Relaxed surfaces of NbP (I41md)

Miller indices refer to the conventional cell with roughly a = 3.4 Å, c = 11.5 Å. A slab's termination, or an adsorbate's site, needn't be the most stable one. Unless it was free, the lattice is the bulk crystal's, which may come from another functional.

A (103) slab (12 Nb and 12 P atoms), relaxed in r2SCAN with the first 8 atoms held:
24
Lattice="3.3399 0 0 -1.67 7.607 0 0 0 28.6066" pbc="T T F"
Nb 0 5.361 12.417
Nb 1.67 1.008 13.045
P 1.67 3.548 13.048
P 1.67 6.801 13.677
Nb 0 3.162 14.93
P 1.67 1.348 15.562
Nb 0 6.415 15.558
P 1.67 4.602 16.19
Nb 1.67 2.122 7.575
P 0 0.271 7.848
Nb 1.67 5.389 8.165
P 0 3.619 8.625
Nb 0 7.58 9.848
Nb 1.67 3.206 10.532
P 1.67 5.769 10.546
P 0 1.387 11.155
Nb 0 0.947 17.443
Nb 0 4.227 18.076
P 0 6.74 18.1
P 1.67 2.403 18.62
Nb 1.67 6.339 20.009
Nb 0 2.002 20.434
P 0 4.516 20.603
P 1.67 0.338 21.154

A (001) slab (6 Nb and 6 P atoms), relaxed in r2SCAN with the first 4 atoms held:
12
Lattice="3.3399 0 0 0 3.3399 0 0 0 30.0396" pbc="T T F"
P 1.67 0 13.114
Nb 0 1.67 14.063
P 0 0 15.976
Nb 1.67 1.67 16.925
P 0 1.67 7.391
Nb 1.67 0 8.311
P 1.67 1.67 10.237
Nb 0 0 11.2
P 0 1.67 18.828
Nb 1.67 0 19.785
P 1.67 1.67 21.708
Nb 0 0 22.515

A (112) slab (14 Nb and 14 P atoms), relaxed in r2SCAN with the first 12 atoms held:
28
Lattice="4.7234 0 0 0 6.1923 0 0 0 28.241" pbc="T T F"
P 0 2.613 11.756
P 3.543 5.709 11.756
Nb 1.181 0.394 12.118
Nb 2.362 3.49 12.118
P 2.362 1.712 13.94
P 1.181 4.808 13.94
Nb 0 2.589 14.301
Nb 3.543 5.686 14.301
P 0 0.811 16.123
P 3.543 3.908 16.123
Nb 2.362 1.689 16.485
Nb 1.181 4.785 16.485
P 3.473 1.275 7.335
P 0.07 4.371 7.335
Nb 1.163 2.173 7.837
Nb 2.38 5.269 7.837
P 1.205 0.406 9.574
P 2.338 3.502 9.574
Nb 3.551 1.296 9.903
Nb 4.715 4.393 9.903
P 1.16 3.003 18.272
P 2.382 6.099 18.272
Nb 0.005 0.79 18.706
Nb 3.538 3.886 18.706
P 3.512 2.099 20.658
Nb 1.176 2.975 20.665
P 0.03 5.195 20.658
Nb 2.367 6.071 20.665

A (110) slab (14 Nb and 14 P atoms), relaxed in r2SCAN:
28
Lattice="4.7234 0 0 -2.3617 5.7243 0 0 0 30.131" pbc="T T F"
P 0.033 4.72 7.33
Nb 2.362 5.657 7.588
P 3.543 1.966 8.446
Nb 1.178 2.896 8.659
Nb 2.36 0.007 9.722
P 2.329 4.773 9.8
P 1.19 1.904 10.945
Nb 3.548 2.844 10.905
Nb -0.002 0.012 12.126
P 0.001 4.778 12.112
P 3.538 1.929 13.289
Nb 1.179 2.871 13.297
Nb 2.359 0.01 14.471
P 2.361 4.783 14.48
P 1.181 1.921 15.651
Nb -1.184 2.872 15.66
Nb -0.002 0.009 16.834
P -0.004 4.791 16.842
P 3.543 1.916 18.018
Nb 1.179 2.874 18.005
P 2.37 4.766 19.186
Nb 0.006 5.706 19.226
P 1.148 1.911 20.331
Nb -1.182 2.869 20.409
Nb -0.003 0.034 21.472
P 0.001 4.828 21.685
Nb 1.182 2.794 22.543
P 3.575 1.858 22.801

A (105) slab (14 Nb and 14 P atoms), relaxed in r2SCAN with the first 12 atoms held:
28
Lattice="3.3399 0 0 -1.67 10.1236 0 0 0 26.745" pbc="T T F"
Nb 1.67 4.614 11.167
P 0 2.7 11.329
Nb 0 8.987 11.639
P 1.67 7.073 11.801
Nb 1.67 1.859 13.056
P 1.67 10.069 13.217
Nb 0 6.232 13.528
P 1.67 4.319 13.689
Nb 0 9.228 14.944
P 1.67 7.314 15.106
Nb 0 3.478 15.416
P 1.67 1.564 15.578
P 0 8.321 7.519
Nb 1.67 10.08 7.588
P 0 2.439 7.9
Nb 1.67 4.292 8.028
Nb 1.67 7.418 9.268
P 0 5.485 9.419
Nb 1.67 1.665 9.737
P 1.67 9.875 9.973
P 1.67 4.575 16.94
Nb 0 6.487 16.861
Nb 0 0.756 17.328
P 0 8.932 17.497
Nb 0 3.73 18.592
P 1.67 1.927 18.879
Nb 1.67 7.937 19.065
P 0 6.134 19.388

A (107) slab (14 Nb and 14 P atoms), relaxed in r2SCAN with the first 12 atoms held:
28
Lattice="3.3399 0 0 -1.67 13.0161 0 0 0 24.0781" pbc="T T F"
P 0 10.376 10.328
Nb 1.67 12.293 10.445
P 1.67 3.118 10.695
Nb 0 5.035 10.813
P 0 7.376 11.797
Nb 1.67 9.293 11.914
P 1.67 0.118 12.164
Nb 0 2.035 12.282
P 0 4.377 13.265
Nb 1.67 6.294 13.383
P 0 10.135 13.633
Nb 1.67 12.052 13.75
P 1.67 3.456 7.473
Nb 0 5.225 7.687
P 1.67 9.205 7.713
Nb 0 10.944 8.007
P 1.67 0.3 8.763
Nb 0 2.257 8.974
P 1.67 6.164 9.25
Nb 0 8.063 9.329
P 0 1.357 14.753
Nb 1.67 3.312 14.861
P 0 7.216 15.081
Nb 1.67 9.083 15.155
Nb 1.67 0.167 16.157
P 1.67 11.359 16.235
P 0 4.241 16.529
Nb 1.67 6.013 16.46

A (114) slab (14 Nb and 14 P atoms), relaxed in r2SCAN with the first 12 atoms held:
28
Lattice="4.7234 0 0 2.3617 7.4214 0 0 0 26.9274" pbc="T T F"
Nb 5.904 7.374 11.033
P 2.362 2.18 11.34
Nb 4.723 2.912 11.944
P 5.904 5.139 12.251
Nb 3.543 5.871 12.855
P 4.723 0.677 13.162
Nb 2.362 1.409 13.766
P 3.543 3.636 14.073
Nb 5.904 4.368 14.676
P 4.723 6.595 14.983
Nb 2.362 7.327 15.587
P 1.181 2.133 15.894
P 2.353 5.274 7.603
Nb 3.151 2.984 7.736
Nb 4.689 5.889 8.381
P 3.562 0.632 8.509
Nb 1.223 1.436 9.245
P 4.704 3.636 9.496
Nb 2.343 4.41 10.087
P 3.56 6.643 10.434
Nb 3.564 2.858 16.518
P 2.394 5.078 16.775
Nb 4.709 5.82 17.446
P 3.526 0.629 17.725
Nb 1.174 1.328 18.227
P 4.851 3.546 18.767
Nb 2.529 4.358 19.073
P 3.104 6.613 19.382

A (102) slab (16 Nb and 16 P atoms), relaxed in r2SCAN with the first 12 atoms held:
32
Lattice="3.3399 0 0 0 13.2548 0 0 0 26.3192" pbc="T T F"
P 0 0.758 11.717
P 0 10.699 11.717
Nb 0 4.892 12.195
Nb 0 8.205 12.195
P 1.67 3.23 13.16
P 1.67 6.544 13.16
Nb 1.67 0.736 13.638
Nb 1.67 10.677 13.638
P 0 9.016 14.602
P 0 12.33 14.602
Nb 0 3.208 15.08
Nb 0 6.522 15.08
P 1.67 6.376 7.289
Nb 1.67 4.114 8.003
Nb 1.67 0.745 8.07
P 0 12.258 8.695
P 0 2.412 8.803
Nb 0 6.529 9.245
Nb 0 9.899 9.462
P 1.67 8.226 10.207
P 1.67 4.91 10.282
Nb 1.67 2.398 10.745
Nb 1.67 12.356 10.709
P 1.67 1.539 16.042
P 1.67 4.856 15.975
Nb 1.67 12.306 16.493
Nb 1.67 8.964 16.572
P 0 10.724 17.411
P 0 7.272 17.513
Nb 0 4.755 17.825
Nb 0 1.62 17.856
P 1.67 3.211 18.841
